Relaxed structures from a DFT study of these cases:
- bulk wurtzite AlN; stress-free
- bulk fcc Cu; stress-free
- a shorted capacitor of wurtzite AlN (0001) between Cu(110) electrodes; 8 cation planes thick, fcc Cu strained to fit the film, abrupt single-domain model

They can include metastable forms, forms that only their symmetry keeps from distorting, and reference structures, such as a clean host or a free molecule. Many lattices were held, and may come from another functional. Learned potentials proposed many of the starting structures, and made any amorphous part.

A periodic stack of film and electrode (80 Al, 63 Cu and 80 N atoms), relaxed in r2SCAN+rVV10 with its third lattice vector free:
223
Lattice="-1.5503 8.0558 0 -9.302 -5.3705 0 0.1503 -1.7831 29.1915" pbc="T T T"
Al -4.72 -2.65 -0.001
Al -6.188 0.017 0.021
Al -3.079 0.013 0.047
Al -0.035 0.028 0.023
Al -7.76 -2.668 0.077
N -4.674 -2.653 1.919
N -9.312 0.031 1.879
N -6.205 0.029 1.933
N -3.089 0.026 1.94
N -0.02 0.017 1.917
N -7.767 2.712 1.908
N -4.655 2.72 1.911
N -1.542 2.709 1.886
N -3.113 5.401 1.889
N -7.765 -2.663 1.962
Al -7.762 -4.46 2.491
Al -9.314 -1.753 2.484
Al -6.211 -1.758 2.501
Al -3.114 -1.77 2.484
Al -7.762 0.924 2.472
Al -4.653 0.928 2.478
Al -1.552 0.931 2.499
Al -6.214 3.608 2.472
Al -3.099 3.606 2.458
Al -1.56 6.283 2.476
N -7.762 -4.455 4.396
N -9.314 -1.758 4.391
N -6.209 -1.764 4.404
N -3.107 -1.768 4.39
N -7.763 0.92 4.385
N -4.655 0.923 4.389
N -1.554 0.927 4.398
N -6.21 3.605 4.385
N -3.102 3.607 4.374
N -1.559 6.288 4.383
Al -9.31 -5.349 4.964
Al -7.762 -2.661 4.958
Al -4.658 -2.663 4.961
Al -9.31 0.029 4.964
Al -6.208 0.03 4.957
Al -3.108 0.025 4.958
Al -7.758 2.709 4.959
Al -4.655 2.714 4.951
Al -1.558 2.716 4.965
Al -3.107 5.393 4.958
N -9.31 -5.347 6.87
N -7.761 -2.661 6.867
N -4.657 -2.661 6.868
N -9.31 0.027 6.87
N -6.208 0.028 6.866
N -3.107 0.025 6.866
N -7.758 2.711 6.867
N -4.655 2.713 6.863
N -1.558 2.712 6.87
N -3.107 5.395 6.866
Al -7.758 -4.451 7.438
Al -9.309 -1.765 7.439
Al -6.208 -1.764 7.433
Al -3.107 -1.765 7.438
Al -7.758 0.922 7.439
Al -4.657 0.921 7.434
Al -1.557 0.921 7.439
Al -6.207 3.606 7.437
Al -3.108 3.607 7.441
Al -1.558 6.291 7.442
N -7.759 -4.451 9.347
N -9.309 -1.765 9.346
N -6.208 -1.766 9.342
N -3.108 -1.765 9.346
N -7.758 0.921 9.346
N -4.657 0.921 9.343
N -1.558 0.921 9.347
N -6.208 3.605 9.345
N -3.108 3.607 9.347
N -1.559 6.291 9.349
Al -9.311 -5.345 9.919
Al -7.759 -2.66 9.914
Al -4.658 -2.661 9.915
Al -9.309 0.025 9.915
Al -6.207 0.024 9.912
Al -3.108 0.026 9.915
Al -7.758 2.71 9.916
Al -4.657 2.71 9.915
Al -1.557 2.711 9.917
Al -3.108 5.397 9.92
N -9.311 -5.345 11.831
N -7.759 -2.66 11.821
N -4.658 -2.661 11.826
N -9.309 0.026 11.82
N -6.207 0.022 11.818
N -3.108 0.026 11.823
N -7.758 2.709 11.825
N -4.656 2.71 11.822
N -1.557 2.712 11.823
N -3.108 5.398 11.829
Al -7.758 -4.449 12.393
Al -9.309 -1.763 12.391
Al -6.21 -1.766 12.393
Al -3.109 -1.763 12.398
Al -7.756 0.916 12.39
Al -4.66 0.92 12.391
Al -1.562 0.924 12.397
Al -6.205 3.603 12.394
Al -3.107 3.606 12.395
Al -1.555 6.289 12.398
N -7.759 -4.451 14.304
N -9.309 -1.762 14.296
N -6.216 -1.768 14.301
N -3.113 -1.76 14.309
N -7.752 0.91 14.293
N -4.662 0.919 14.295
N -1.567 0.931 14.309
N -6.202 3.598 14.303
N -3.104 3.61 14.302
N -1.551 6.288 14.31
Al -9.318 -5.342 14.854
Al -7.769 -2.658 14.872
Al -4.667 -2.666 14.864
Al -9.295 0.021 14.885
Al -6.204 0.022 14.88
Al -3.12 0.034 14.881
Al -7.756 2.695 14.858
Al -4.646 2.704 14.875
Al -1.552 2.727 14.882
Al -3.11 5.398 14.872
N -9.337 -5.332 16.762
N -7.782 -2.664 16.793
N -4.681 -2.682 16.772
N -9.278 0.033 16.795
N -6.183 0.011 16.793
N -3.124 0.035 16.799
N -7.761 2.688 16.76
N -4.624 2.704 16.781
N -1.539 2.745 16.8
N -3.113 5.413 16.78
Al -7.757 -4.477 17.323
Al -6.21 3.563 17.342
Al -1.547 6.307 17.344
Al -6.213 -1.791 17.382
Al -3.128 -1.777 17.353
Al -7.735 0.92 17.447
Al -1.561 0.953 17.364
Al -3.112 3.642 17.411
Al -9.303 -1.725 17.491
Al -4.659 0.932 17.47
Cu -7.66 -3.059 19.414
Cu -8.393 -5.538 19.502
Cu -6.949 -0.637 19.472
Cu -6.21 1.748 19.459
Cu -1.819 3.053 19.469
Cu -2.554 0.664 19.588
Cu -5.445 4.088 19.575
Cu -1.238 5.473 19.588
Cu -3.233 -1.665 19.753
Cu -6.176 -4.695 20.492
Cu -5.494 -2.326 20.499
Cu -4.762 0.044 20.503
Cu -8.379 0.971 20.538
Cu -4.002 2.364 20.529
Cu -9.048 -1.472 20.578
Cu -0.425 1.476 20.655
Cu -3.307 4.699 20.656
Cu -1.099 -0.936 20.773
Cu -7.595 -3.101 21.899
Cu -6.903 -0.693 21.883
Cu -6.22 1.701 21.863
Cu -5.531 4.065 21.94
Cu -8.278 -5.49 21.979
Cu -10.488 0.173 22.011
Cu -2.523 0.731 22.021
Cu -1.847 3.131 21.954
Cu -3.227 -1.643 22.117
Cu -4.739 0.056 23.01
Cu -4.026 2.42 23.036
Cu -6.133 -4.706 23.065
Cu -5.453 -2.323 23.057
Cu -9.005 -1.468 23.092
Cu -8.333 0.952 23.059
Cu -9.701 -3.866 23.203
Cu -3.305 4.778 23.172
Cu -1.087 -0.89 23.369
Cu -6.887 -0.669 24.331
Cu -6.208 1.806 24.304
Cu -7.56 -3.112 24.416
Cu -10.377 0.198 24.444
Cu -1.794 3.159 24.443
Cu -5.514 4.191 24.38
Cu -8.235 -5.479 24.473
Cu -2.526 0.79 24.508
Cu -3.239 -1.539 24.605
Cu -4.843 0.222 25.416
Cu -8.239 0.971 25.542
Cu -4.03 2.632 25.45
Cu -6.043 -4.655 25.605
Cu -5.494 -2.283 25.559
Cu -8.926 -1.515 25.59
Cu -3.162 4.957 25.588
Cu -9.657 -3.914 25.775
Cu -1.316 -0.819 26.547
Cu -3.648 -3.652 26.798
Cu -6.929 -0.655 26.815
Cu -10.273 0.102 26.835
Cu -2.89 1.105 26.848
Cu -6.069 1.868 26.766
Cu -8.061 -5.61 26.887
Cu -3.832 -1.193 26.94
Cu -1.76 3.23 26.889
Cu -7.464 -3.155 27.02
N -9.102 -3.54 28.592
N -7.574 -0.852 28.644
N -1.407 -0.864 28.587
N -2.924 1.832 28.648
N -1.415 4.496 28.579
N -7.642 -6.235 28.698
N -6.121 -3.534 28.651
N -3.012 -3.545 28.653
N -4.479 -0.866 28.725
N -6.065 1.829 28.681
Al -9.132 -1.756 29.141
Al -1.351 0.933 29.148
Al -7.621 0.937 29.174
Al -4.507 0.939 29.186
Al -3.007 3.627 29.171
